Relaxed structures from a DFT study of these cases:
- Mo(C6H6)2 adsorbed on a full inhibitor layer of aniline (bound by aniline + OH* → C6H6N* + H2O; 4.5 per nm²) on amorphous Al2O3 with 7.2 OH per nm²
- the reaction [C6H6N]* + Mo(C6H6)2 → [C6H6N]Mo(C6H6)* + C6H6 at a full inhibitor layer of aniline (bound by aniline + OH* → C6H6N* + H2O; 4.5 per nm²) on amorphous Al2O3 with 7.2 OH per nm²
- the reaction Mo(C6H6)2 → Mo(C6H6)* + C6H6 at a full inhibitor layer of aniline (bound by aniline + OH* → C6H6N* + H2O; 4.5 per nm²) on amorphous Al2O3 with 7.2 OH per nm²
- Mo(C6H6)2 adsorbed on a full inhibitor layer of aniline (bound by aniline + OH* → C6H6N* + H2O; 4.5 per nm²), less one molecule per cell, on amorphous Al2O3 with 7.2 OH per nm²
- the reaction [C6H6N]* + Mo(C6H6)2 → [C6H6N]Mo(C6H6)* + C6H6 at a full inhibitor layer of aniline (bound by aniline + OH* → C6H6N* + H2O; 4.5 per nm²), less one molecule per cell, on amorphous Al2O3 with 7.2 OH per nm²
- the reaction Mo(C6H6)2 → Mo(C6H6)* + C6H6 at a full inhibitor layer of aniline (bound by aniline + OH* → C6H6N* + H2O; 4.5 per nm²), less one molecule per cell, on amorphous Al2O3 with 7.2 OH per nm²

They can include metastable forms and reference structures, such as a clean host or a free molecule. Learned potentials proposed many of the starting structures, and made any amorphous part.

A slab (Al36C36H46MoN4O57), relaxed in r2SCAN+rVV10 with the first 52 atoms held:
180
Lattice="10.3634 0 0 -0.0736 10.699 0 0 0 32.5" pbc="T T F"
H 0.559 4.656 6
H 9.607 0.713 6.199
H 5.632 10.403 6.731
O 0.467 5.129 6.829
O 9.748 10.666 6.761
H 9.216 6.821 7.071
O 5.081 10.394 7.52
H 5.85 3.325 7.611
H 1.074 0.032 7.696
O 8.667 6.339 7.703
O 9.895 2.857 7.856
O 7.309 9.059 7.923
O 7.394 1.112 8.008
O 5.21 2.731 8.013
O 2.407 3.369 8.13
Al 9.449 4.684 8.081
Al 1.776 5.05 8.104
O 2.843 6.349 8.106
Al 8.641 10.293 8.097
O 1.708 0.529 8.281
Al 1.059 2.227 8.485
Al 5.694 1.061 8.626
O 7.882 4.029 8.639
O 9.609 8.793 8.656
Al 8.473 2.212 8.85
Al 5.698 9.097 8.78
Al 8.071 7.672 8.858
O 3.776 9.044 9.201
Al 3.864 3.176 9.336
O 0.419 4.942 9.326
O 9.387 0.712 9.424
Al 3.141 7.388 9.432
O 4.031 1.361 9.509
O 6.329 7.542 9.528
Al 2.936 10.63 9.5
O 5.972 10.427 9.972
Al 6.879 4.149 10.114
O 0.801 2.328 10.245
O 5.134 4.168 10.174
Al 10.305 8.272 10.16
O 1.593 7.613 10.329
O 9.011 7.104 10.36
O 7.605 2.534 10.503
O 2.728 4.054 10.619
Al 0.226 0.58 10.739
O 4.096 6.629 10.674
Al 0.954 4.024 10.781
O 1.936 10.629 10.955
O 7.274 5.504 11.122
Al 5.875 6.843 11.183
O 9.971 9.604 11.252
Al 4.009 4.947 11.604
Al 5.86 10.103 11.64
Al 8.895 5.923 11.709
O 10.071 4.542 11.96
Al 7.994 1.801 12.09
Al 2.001 7.292 12.083
O 9.72 1.315 12.213
O 6.361 8.454 12.222
O 4.372 10.553 12.514
O 6.862 0.526 12.596
O 2.491 5.665 12.555
O 5.245 5.947 12.609
O 0.293 7.432 12.66
Al 2.531 10.402 12.685
O 4.465 3.578 12.777
Al 10.102 9.132 12.9
O 7.572 3.107 13.15
O 2.731 8.557 13.087
O 2.305 1.423 13.334
O 8.635 5.919 13.511
O 0.866 10.249 13.544
Al 0.339 1.225 13.745
Al 5.985 3.379 13.736
Al 3.51 2.537 13.806
Al 9.732 4.347 13.843
Al 7.103 8.535 13.913
O 8.842 8.584 13.947
Al 5.417 0.227 14.022
Al 2.279 5.411 14.284
Al 5.16 6.175 14.307
O 0.252 2.887 14.409
Al 9.966 7.042 14.441
O 5.086 1.912 14.48
O 0.584 5.518 14.526
O 2.615 3.737 14.791
O 3.52 6.581 14.842
O 6.517 7.148 14.789
H 1.656 3.365 14.854
O 6.024 4.722 14.9
O 4.043 9.865 14.948
O 6.677 10.019 14.857
O 9.363 0.892 14.979
Al 2.867 8.334 14.978
Al 7.648 5.61 15.096
O 1.004 8.027 15.184
O 8.638 4.129 15.323
Al 8.076 0.059 15.84
Al 9.262 2.543 15.828
H 6.756 2.131 15.872
O 8.885 6.692 15.875
H 4.286 9.837 15.888
H 1.834 1.524 16.06
H 0.859 8.23 16.117
N 7.452 1.747 16.506
H 9.077 6.787 16.82
H 2.944 5.797 16.864
N 3.009 8.515 16.871
H 3.988 0.861 17.021
C 1.957 1.522 17.138
H 5.548 3.508 17.077
N 8.722 9.72 17.138
H 2.928 9.468 17.219
H 6.2 8.859 17.28
N 10.126 2.532 17.443
H 9.683 9.956 17.365
C 3.167 1.114 17.686
C 6.986 2.089 17.815
C 2.651 6.26 17.795
C 6.917 8.259 17.832
C 2.685 7.662 17.922
C 8.266 8.652 17.875
C 0.914 1.999 17.958
C 5.986 3.054 17.961
H 9.536 2.873 18.195
H 5.452 6.8 18.376
C 6.499 7.086 18.442
C 9.155 7.865 18.634
H 2.272 4.368 18.712
H 10.197 8.163 18.718
H 8.292 0.74 18.865
C 2.295 5.444 18.86
C 7.531 1.504 18.963
C 3.369 1.083 19.059
C 7.399 6.287 19.146
C 5.54 3.426 19.222
C 2.369 8.19 19.191
H 4.748 4.163 19.305
C 8.722 6.7 19.257
H 2.391 9.269 19.326
C 1.126 1.937 19.353
H 4.319 0.775 19.474
H 7.07 5.366 19.607
H 9.44 6.111 19.818
C 2.323 1.486 19.886
H 0.333 2.28 20.011
H 4.995 8.94 20.02
C 1.981 5.984 20.101
C 7.088 1.895 20.222
C 2.031 7.368 20.254
C 6.095 2.859 20.362
H 7.424 8.868 20.602
H 1.71 5.34 20.93
H 2.454 1.471 20.963
C 5.333 9.31 20.981
H 7.508 1.42 21.1
H 1.799 7.819 21.212
H 5.746 3.148 21.347
H 4.706 5.682 21.29
C 6.709 9.266 21.313
H 3.338 9.826 21.662
C 4.392 9.806 21.916
H 7.126 5.69 21.953
C 5.002 6.01 22.28
C 7.143 9.723 22.583
C 6.368 6.014 22.657
H 8.194 9.677 22.845
H 2.975 6.474 22.901
Mo 5.563 8.125 22.914
C 4.019 6.468 23.191
C 4.825 10.265 23.185
C 6.202 10.225 23.518
C 6.749 6.476 23.941
H 4.104 10.638 23.904
H 7.796 6.488 24.222
C 4.399 6.94 24.472
H 6.535 10.565 24.492
C 5.766 6.942 24.848
H 3.647 7.313 25.158
H 6.06 7.309 25.825

A slab (Al36C36H46MoN4O57), relaxed in r2SCAN+rVV10 with the first 52 atoms held:
180
Lattice="10.3634 0 0 -0.0736 10.699 0 0 0 32.5" pbc="T T F"
H 0.559 4.656 6
H 9.607 0.713 6.199
H 5.632 10.403 6.731
O 0.467 5.129 6.829
O 9.748 10.666 6.761
H 9.216 6.821 7.071
O 5.081 10.394 7.52
H 5.85 3.325 7.611
H 1.074 0.032 7.696
O 8.667 6.339 7.703
O 9.895 2.857 7.856
O 7.309 9.059 7.923
O 7.394 1.112 8.008
O 5.21 2.731 8.013
O 2.407 3.369 8.13
Al 9.449 4.684 8.081
Al 1.776 5.05 8.104
O 2.843 6.349 8.106
Al 8.641 10.293 8.097
O 1.708 0.529 8.281
Al 1.059 2.227 8.485
Al 5.694 1.061 8.626
O 7.882 4.029 8.639
O 9.609 8.793 8.656
Al 8.473 2.212 8.85
Al 5.698 9.097 8.78
Al 8.071 7.672 8.858
O 3.776 9.044 9.201
Al 3.864 3.176 9.336
O 0.419 4.942 9.326
O 9.387 0.712 9.424
Al 3.141 7.388 9.432
O 4.031 1.361 9.509
O 6.329 7.542 9.528
Al 2.936 10.63 9.5
O 5.972 10.427 9.972
Al 6.879 4.149 10.114
O 0.801 2.328 10.245
O 5.134 4.168 10.174
Al 10.305 8.272 10.16
O 1.593 7.613 10.329
O 9.011 7.104 10.36
O 7.605 2.534 10.503
O 2.728 4.054 10.619
Al 0.226 0.58 10.739
O 4.096 6.629 10.674
Al 0.954 4.024 10.781
O 1.936 10.629 10.955
O 7.274 5.504 11.122
Al 5.875 6.843 11.183
O 9.971 9.604 11.252
Al 4.009 4.947 11.604
Al 5.861 10.111 11.64
Al 8.897 5.919 11.704
O 10.066 4.534 11.953
Al 8.002 1.804 12.089
Al 2.002 7.284 12.08
O 9.722 1.301 12.224
O 6.358 8.459 12.22
O 4.373 10.565 12.51
O 6.861 0.543 12.583
O 2.489 5.659 12.565
O 5.249 5.955 12.612
O 0.289 7.424 12.651
Al 2.538 10.404 12.679
O 4.474 3.583 12.784
Al 10.103 9.126 12.897
O 2.736 8.557 13.066
O 7.598 3.11 13.165
O 2.311 1.419 13.349
O 8.629 5.904 13.504
O 0.879 10.23 13.541
Al 6 3.385 13.745
Al 0.347 1.201 13.759
Al 3.517 2.54 13.814
Al 9.709 4.322 13.834
Al 7.098 8.548 13.907
O 8.842 8.578 13.943
Al 5.415 0.236 14.023
Al 2.269 5.42 14.304
Al 5.168 6.187 14.31
O 0.22 2.863 14.4
Al 9.963 7.02 14.422
O 5.099 1.922 14.487
O 0.565 5.494 14.524
O 2.622 3.742 14.801
O 3.523 6.591 14.833
O 6.524 7.165 14.811
O 6.687 10.041 14.83
H 1.686 3.367 14.906
O 6.039 4.736 14.902
Al 2.87 8.346 14.945
O 4.061 9.867 14.935
O 9.415 0.829 15.038
Al 7.667 5.623 15.109
O 1.01 7.986 15.17
O 8.649 4.142 15.348
Al 9.292 2.532 15.829
Al 8.089 0.013 15.861
H 6.771 2.089 15.907
O 8.897 6.729 15.918
H 4.294 9.776 15.878
H 1.865 1.414 16.079
H 0.929 7.961 16.135
H 8.589 7.565 16.315
N 7.496 1.723 16.521
N 3.002 8.556 16.829
H 4.043 0.84 17.038
C 2.025 1.54 17.146
H 5.8 3.683 17.149
H 3.822 6.017 17.105
N 8.458 9.424 17.082
H 2.694 9.479 17.132
H 9.432 9.309 17.339
N 10.197 2.579 17.421
C 3.252 1.187 17.696
H 5.941 10.137 17.668
C 7.135 2.145 17.837
C 3.03 6.301 17.784
C 2.554 7.627 17.767
C 1.007 2.104 17.943
C 6.259 3.218 18.016
C 7.609 8.817 18.027
H 9.653 3.02 18.155
C 6.295 9.265 18.213
H 2.911 4.354 18.66
C 2.537 5.372 18.688
H 9.061 7.361 18.658
C 1.604 7.98 18.745
H 8.375 0.701 18.823
C 8.047 7.724 18.786
H 1.257 9.011 18.792
C 7.703 1.539 18.958
C 3.502 1.31 19.058
C 5.453 8.643 19.124
H 4.442 9.013 19.249
C 1.265 2.186 19.329
C 5.969 3.684 19.291
H 5.29 4.521 19.408
H 4.47 1.052 19.469
C 1.585 5.736 19.636
C 1.14 7.052 19.67
C 7.2 7.105 19.694
C 2.48 1.801 19.868
C 5.896 7.557 19.87
H 0.486 2.578 19.977
H 10.082 0.096 20.107
C 7.411 2.01 20.232
H 1.213 5.008 20.346
H 7.567 6.259 20.264
C 6.548 3.088 20.405
H 0.422 7.368 20.419
H 5.229 7.071 20.571
H 2.637 1.9 20.937
H 7.856 9.818 20.977
C 10.008 10.146 20.977
H 7.868 1.522 21.085
H 1.795 10.27 21.233
H 6.323 3.455 21.4
C 8.797 9.607 21.474
C 0.872 9.858 21.623
H 9.469 2.968 22.303
C 8.815 8.774 22.619
C 0.89 9.022 22.765
H 7.888 8.364 23.001
Mo 9.898 0.047 23.176
C 9.579 2.31 23.157
H 1.377 2.499 23.242
H 7.45 1.896 23.322
C 10.043 8.48 23.263
H 1.828 8.804 23.263
C 8.434 1.705 23.735
C 0.501 2.046 23.691
H 10.055 7.846 24.142
C 8.574 0.84 24.848
C 0.641 1.181 24.805
H 1.626 0.962 25.201
H 7.7 0.363 25.276
C 9.859 0.58 25.384
H 9.894 10.605 26.225

A slab (Al36C36H46MoN4O57), relaxed in r2SCAN+rVV10 with the first 52 atoms held:
180
Lattice="10.3634 0 0 -0.0736 10.699 0 0 0 32.5" pbc="T T F"
H 0.559 4.656 6
H 9.607 0.713 6.199
H 5.632 10.403 6.731
O 0.467 5.129 6.829
O 9.748 10.666 6.761
H 9.216 6.821 7.071
O 5.081 10.394 7.52
H 5.85 3.325 7.611
H 1.074 0.032 7.696
O 8.667 6.339 7.703
O 9.895 2.857 7.856
O 7.309 9.059 7.923
O 7.394 1.112 8.008
O 5.21 2.731 8.013
O 2.407 3.369 8.13
Al 9.449 4.684 8.081
Al 1.776 5.05 8.104
O 2.843 6.349 8.106
Al 8.641 10.293 8.097
O 1.708 0.529 8.281
Al 1.059 2.227 8.485
Al 5.694 1.061 8.626
O 7.882 4.029 8.639
O 9.609 8.793 8.656
Al 8.473 2.212 8.85
Al 5.698 9.097 8.78
Al 8.071 7.672 8.858
O 3.776 9.044 9.201
Al 3.864 3.176 9.336
O 0.419 4.942 9.326
O 9.387 0.712 9.424
Al 3.141 7.388 9.432
O 4.031 1.361 9.509
O 6.329 7.542 9.528
Al 2.936 10.63 9.5
O 5.972 10.427 9.972
Al 6.879 4.149 10.114
O 0.801 2.328 10.245
O 5.134 4.168 10.174
Al 10.305 8.272 10.16
O 1.593 7.613 10.329
O 9.011 7.104 10.36
O 7.605 2.534 10.503
O 2.728 4.054 10.619
Al 0.226 0.58 10.739
O 4.096 6.629 10.674
Al 0.954 4.024 10.781
O 1.936 10.629 10.955
O 7.274 5.504 11.122
Al 5.875 6.843 11.183
O 9.971 9.604 11.252
Al 4.009 4.947 11.604
Al 5.86 10.103 11.64
Al 8.898 5.924 11.707
O 10.072 4.54 11.96
Al 7.995 1.801 12.091
Al 1.999 7.289 12.08
O 9.72 1.317 12.21
O 6.358 8.455 12.224
O 4.373 10.553 12.514
O 6.863 0.525 12.599
O 2.494 5.665 12.557
O 5.242 5.952 12.614
O 0.285 7.422 12.646
Al 2.531 10.404 12.683
O 4.469 3.577 12.774
Al 10.104 9.127 12.9
O 2.724 8.558 13.08
O 7.577 3.107 13.154
O 2.306 1.423 13.33
O 8.631 5.911 13.507
O 0.864 10.251 13.54
Al 0.336 1.225 13.743
Al 5.987 3.379 13.736
Al 3.513 2.535 13.802
Al 9.73 4.342 13.841
Al 7.1 8.536 13.916
O 8.838 8.575 13.939
Al 5.421 0.227 14.022
Al 2.285 5.41 14.286
Al 5.155 6.179 14.315
O 0.252 2.886 14.41
Al 9.957 7.034 14.428
O 5.088 1.911 14.479
O 0.586 5.516 14.525
H 1.657 3.362 14.844
O 2.616 3.734 14.784
O 6.519 7.147 14.795
O 6.025 4.722 14.899
O 3.514 6.588 14.853
O 4.039 9.863 14.941
O 6.68 10.018 14.868
O 9.357 0.894 14.972
Al 2.843 8.34 14.971
Al 7.647 5.607 15.096
O 0.979 8.034 15.152
O 8.643 4.13 15.331
Al 9.266 2.539 15.831
Al 8.084 0.054 15.852
H 6.762 2.124 15.878
O 8.884 6.696 15.874
H 4.267 9.857 15.883
H 1.865 1.546 16.052
H 0.819 8.32 16.062
N 7.457 1.744 16.516
H 2.026 5.96 16.748
H 9.195 6.603 16.784
N 2.923 8.536 16.856
H 4.026 0.905 17.011
C 1.984 1.529 17.13
H 5.587 3.547 17.073
N 8.79 9.744 17.14
H 3.005 9.469 17.25
H 9.746 10.029 17.333
N 10.14 2.515 17.442
H 6.328 8.763 17.383
C 3.197 1.132 17.676
C 2.323 6.313 17.727
C 6.997 2.105 17.823
C 2.759 7.639 17.903
C 7.094 8.188 17.896
C 8.423 8.646 17.884
C 0.931 1.98 17.952
C 6.018 3.094 17.96
H 9.541 2.825 18.2
H 5.727 6.649 18.476
C 6.762 6.984 18.496
H 1.884 4.42 18.615
C 9.382 7.899 18.596
H 0.047 8.25 18.644
C 2.212 5.437 18.799
H 8.268 0.73 18.882
C 7.528 1.516 18.975
C 3.395 1.083 19.051
C 7.733 6.212 19.135
C 5.582 3.489 19.218
C 9.038 6.695 19.201
C 3.018 8.047 19.226
C 1.137 1.893 19.347
H 4.803 4.241 19.296
H 3.321 9.076 19.398
H 4.353 0.796 19.464
H 7.47 5.265 19.587
H 9.809 6.131 19.716
C 2.337 1.452 19.878
H 0.335 2.211 20.007
C 2.504 5.853 20.094
H 5.531 8.972 20.139
C 7.096 1.93 20.231
C 2.894 7.176 20.294
C 6.127 2.919 20.362
H 7.962 8.905 20.665
H 2.42 5.162 20.926
H 2.46 1.418 20.955
H 7.506 1.453 21.113
C 5.883 9.357 21.088
H 5.789 3.225 21.345
H 3.129 7.536 21.289
C 7.266 9.315 21.388
H 5.222 5.731 21.498
H 3.904 9.89 21.809
H 7.674 5.759 21.994
C 4.964 9.869 22.037
C 5.577 6.073 22.464
C 7.733 9.794 22.638
C 6.966 6.09 22.745
H 8.79 9.748 22.875
Mo 6.166 8.198 23.031
H 3.592 6.522 23.228
C 5.429 10.345 23.289
C 4.656 6.533 23.437
C 6.814 10.31 23.588
H 4.801 0.032 24.019
C 7.432 6.572 23.993
H 8.496 6.607 24.196
H 7.17 10.662 24.549
C 5.121 7.02 24.684
C 6.51 7.041 24.962
H 4.415 7.385 25.42
H 6.868 7.425 25.91

A slab (Al36C24H34N4O57), relaxed in r2SCAN+rVV10 with the first 52 atoms held:
155
Lattice="10.3634 0 0 -0.0736 10.699 0 0 0 30" pbc="T T F"
H 0.559 4.656 6
H 9.607 0.713 6.199
H 5.632 10.403 6.731
O 0.467 5.129 6.829
O 9.748 10.666 6.761
H 9.216 6.821 7.071
O 5.081 10.394 7.52
H 5.85 3.325 7.611
H 1.074 0.032 7.696
O 8.667 6.339 7.703
O 9.895 2.857 7.856
O 7.309 9.059 7.923
O 7.394 1.112 8.008
O 5.21 2.731 8.013
O 2.407 3.369 8.13
Al 9.449 4.684 8.081
Al 1.776 5.05 8.104
O 2.843 6.349 8.106
Al 8.641 10.293 8.097
O 1.708 0.529 8.281
Al 1.059 2.227 8.485
Al 5.694 1.061 8.626
O 7.882 4.029 8.639
O 9.609 8.793 8.656
Al 8.473 2.212 8.85
Al 5.698 9.097 8.78
Al 8.071 7.672 8.858
O 3.776 9.044 9.201
Al 3.864 3.176 9.336
O 0.419 4.942 9.326
O 9.387 0.712 9.424
Al 3.141 7.388 9.432
O 4.031 1.361 9.509
O 6.329 7.542 9.528
Al 2.936 10.63 9.5
O 5.972 10.427 9.972
Al 6.879 4.149 10.114
O 0.801 2.328 10.245
O 5.134 4.168 10.174
Al 10.305 8.272 10.16
O 1.593 7.613 10.329
O 9.011 7.104 10.36
O 7.605 2.534 10.503
O 2.728 4.054 10.619
Al 0.226 0.58 10.739
O 4.096 6.629 10.674
Al 0.954 4.024 10.781
O 1.936 10.629 10.955
O 7.274 5.504 11.122
Al 5.875 6.843 11.183
O 9.971 9.604 11.252
Al 4.009 4.947 11.604
Al 5.861 10.11 11.639
Al 8.899 5.921 11.705
O 10.063 4.531 11.953
Al 8.003 1.805 12.088
Al 1.998 7.282 12.078
O 9.723 1.304 12.222
O 6.357 8.458 12.22
O 4.373 10.561 12.509
O 6.859 0.545 12.581
O 2.49 5.661 12.565
O 5.244 5.959 12.617
O 0.28 7.414 12.641
Al 2.536 10.403 12.678
O 4.481 3.58 12.78
Al 10.103 9.12 12.897
O 2.729 8.555 13.068
O 7.604 3.111 13.168
O 2.312 1.418 13.347
O 8.622 5.896 13.507
O 0.876 10.232 13.539
Al 6.003 3.383 13.745
Al 0.343 1.201 13.758
Al 3.519 2.54 13.808
Al 9.699 4.312 13.833
Al 7.095 8.542 13.906
O 8.837 8.57 13.937
Al 5.417 0.233 14.02
Al 2.262 5.422 14.3
Al 5.161 6.186 14.317
O 0.225 2.861 14.407
Al 9.951 7.009 14.419
O 5.098 1.918 14.485
O 0.558 5.487 14.518
O 2.619 3.743 14.79
O 6.52 7.163 14.815
O 6.689 10.037 14.827
H 1.677 3.368 14.883
O 6.035 4.732 14.905
O 3.516 6.589 14.852
Al 2.853 8.348 14.949
O 4.07 9.849 14.931
O 9.405 0.832 15.026
Al 7.663 5.617 15.113
O 0.994 7.982 15.147
O 8.647 4.133 15.355
Al 9.293 2.525 15.838
Al 8.091 0.008 15.857
H 6.782 2.084 15.915
O 8.892 6.722 15.92
H 4.3 9.786 15.875
H 1.903 1.523 16.033
H 0.895 8.027 16.109
H 8.594 7.559 16.325
N 7.5 1.711 16.534
N 2.916 8.617 16.827
H 4.085 0.924 16.967
C 2.046 1.553 17.108
H 5.772 3.635 17.137
H 3.253 5.962 17.065
N 8.489 9.423 17.071
H 2.73 9.582 17.097
H 9.466 9.351 17.337
N 10.197 2.528 17.433
C 3.274 1.182 17.642
H 5.919 10 17.567
C 7.114 2.115 17.849
C 2.643 6.404 17.841
C 2.428 7.796 17.838
C 1.006 2.025 17.934
C 6.212 3.17 18.014
C 7.661 8.816 18.032
H 9.633 2.896 18.192
C 6.316 9.183 18.165
H 2.32 4.531 18.817
H 9.191 7.494 18.769
H 8.36 0.689 18.866
C 2.14 5.601 18.853
C 8.154 7.799 18.861
C 1.704 8.339 18.92
C 3.499 1.176 19.013
C 7.665 1.511 18.981
H 1.548 9.416 18.961
C 5.493 8.552 19.086
H 4.459 8.861 19.175
C 1.242 1.986 19.326
C 5.873 3.618 19.282
H 4.464 0.897 19.416
H 5.168 4.436 19.385
C 2.454 1.567 19.848
C 7.325 7.17 19.779
C 1.427 6.151 19.913
C 1.228 7.529 19.942
C 5.988 7.538 19.898
H 0.451 2.319 19.992
C 7.32 1.966 20.248
C 6.428 3.021 20.407
H 7.73 6.377 20.398
H 5.339 7.046 20.611
H 1.044 5.521 20.706
H 0.684 7.981 20.763
H 2.594 1.562 20.923
H 7.749 1.48 21.117
H 6.161 3.367 21.398

A slab (Al36C30H40MoN4O57), relaxed in r2SCAN+rVV10 with the first 52 atoms held:
168
Lattice="10.3634 0 0 -0.0736 10.699 0 0 0 32.5" pbc="T T F"
H 0.559 4.656 6
H 9.607 0.713 6.199
H 5.632 10.403 6.731
O 0.467 5.129 6.829
O 9.748 10.666 6.761
H 9.216 6.821 7.071
O 5.081 10.394 7.52
H 5.85 3.325 7.611
H 1.074 0.032 7.696
O 8.667 6.339 7.703
O 9.895 2.857 7.856
O 7.309 9.059 7.923
O 7.394 1.112 8.008
O 5.21 2.731 8.013
O 2.407 3.369 8.13
Al 9.449 4.684 8.081
Al 1.776 5.05 8.104
O 2.843 6.349 8.106
Al 8.641 10.293 8.097
O 1.708 0.529 8.281
Al 1.059 2.227 8.485
Al 5.694 1.061 8.626
O 7.882 4.029 8.639
O 9.609 8.793 8.656
Al 8.473 2.212 8.85
Al 5.698 9.097 8.78
Al 8.071 7.672 8.858
O 3.776 9.044 9.201
Al 3.864 3.176 9.336
O 0.419 4.942 9.326
O 9.387 0.712 9.424
Al 3.141 7.388 9.432
O 4.031 1.361 9.509
O 6.329 7.542 9.528
Al 2.936 10.63 9.5
O 5.972 10.427 9.972
Al 6.879 4.149 10.114
O 0.801 2.328 10.245
O 5.134 4.168 10.174
Al 10.305 8.272 10.16
O 1.593 7.613 10.329
O 9.011 7.104 10.36
O 7.605 2.534 10.503
O 2.728 4.054 10.619
Al 0.226 0.58 10.739
O 4.096 6.629 10.674
Al 0.954 4.024 10.781
O 1.936 10.629 10.955
O 7.274 5.504 11.122
Al 5.875 6.843 11.183
O 9.971 9.604 11.252
Al 4.009 4.947 11.604
Al 5.892 10.108 11.639
Al 8.883 5.94 11.723
O 10.056 4.566 11.944
Al 8.011 1.814 12.088
Al 2.008 7.28 12.082
O 9.718 1.292 12.197
O 6.377 8.445 12.208
O 2.471 5.642 12.55
O 4.396 10.53 12.504
O 6.87 0.552 12.594
O 5.242 5.966 12.616
O 0.307 7.452 12.678
Al 2.557 10.39 12.701
O 4.486 3.587 12.779
Al 10.109 9.145 12.899
O 2.771 8.527 13.083
O 7.627 3.113 13.186
O 2.315 1.439 13.308
O 8.637 5.964 13.535
O 0.894 10.248 13.525
Al 0.379 1.239 13.696
Al 6.018 3.398 13.741
Al 3.52 2.548 13.794
Al 9.647 4.377 13.826
Al 7.088 8.493 13.891
Al 5.392 0.24 14.018
O 8.832 8.629 13.954
O 0.18 2.904 14.279
Al 2.26 5.381 14.279
Al 5.171 6.158 14.323
Al 9.953 7.03 14.427
O 5.097 1.924 14.481
O 0.567 5.521 14.562
O 2.599 3.706 14.809
O 3.508 6.528 14.835
O 6.627 9.989 14.817
H 1.658 3.339 14.895
O 6.024 4.717 14.903
O 6.493 7.171 14.862
O 3.82 10.049 14.914
O 9.457 0.846 14.981
Al 2.878 8.313 14.96
O 1.022 8.069 15.185
O 8.675 4.177 15.39
Al 7.6 5.634 15.455
Al 8.065 10.642 15.72
Al 9.333 2.539 15.779
H 3.64 10.424 15.787
H 6.851 1.962 15.913
O 8.928 6.883 16.015
H 0.871 8.122 16.139
H 8.777 7.89 16.209
N 7.587 1.599 16.52
H 1.378 6.296 16.742
H 0.909 0.347 16.806
N 3.189 8.366 16.827
H 6.722 4.016 16.867
N 8.708 9.336 16.861
H 9.685 9.562 17.04
H 5.016 1.91 17.124
N 0.201 2.856 17.114
H 3.919 8.972 17.18
H 0.282 3.841 17.33
H 4.88 5.603 17.497
H 6.059 9.214 17.631
C 6.865 4.693 17.692
C 1.702 6.624 17.72
C 1.064 0.724 17.815
C 7.025 1.634 17.841
C 2.682 7.627 17.875
C 5.65 1.819 18.002
C 0.776 2.071 18.083
C 5.76 5.503 18.122
Mo 7.61 6.727 18.146
C 8.155 8.864 18.099
H 8.853 3.979 18.17
C 6.76 9.009 18.438
C 8.021 4.574 18.514
H 1.631 9.548 18.585
H 0.287 5.343 18.652
C 1.096 6.04 18.825
C 1.453 10.585 18.814
H 8.904 1.373 18.855
C 7.839 1.541 18.964
H 10.074 8.411 19.012
C 3.059 7.921 19.203
C 9.027 8.616 19.211
C 5.105 1.982 19.268
H 4.041 2.157 19.372
C 1.058 2.544 19.38
C 5.826 6.142 19.379
H 3.797 8.699 19.359
H 0.865 3.582 19.617
C 8.108 5.3 19.725
H 5.025 6.794 19.685
C 6.398 9.333 19.758
H 5.395 9.691 19.956
C 1.77 0.353 20.099
C 1.466 6.364 20.122
C 7.29 1.712 20.227
C 6.99 6.061 20.165
H 9.02 5.284 20.307
C 2.474 7.306 20.295
C 1.545 1.7 20.365
C 5.93 1.947 20.387
C 8.618 8.855 20.514
C 7.309 9.263 20.793
H 2.059 10.379 20.867
H 0.983 5.901 20.974
H 7.065 6.679 21.049
H 7.942 1.665 21.091
H 2.803 7.578 21.292
H 9.339 8.733 21.316
H 1.74 2.101 21.354
H 5.513 2.1 21.375
H 7.016 9.53 21.801
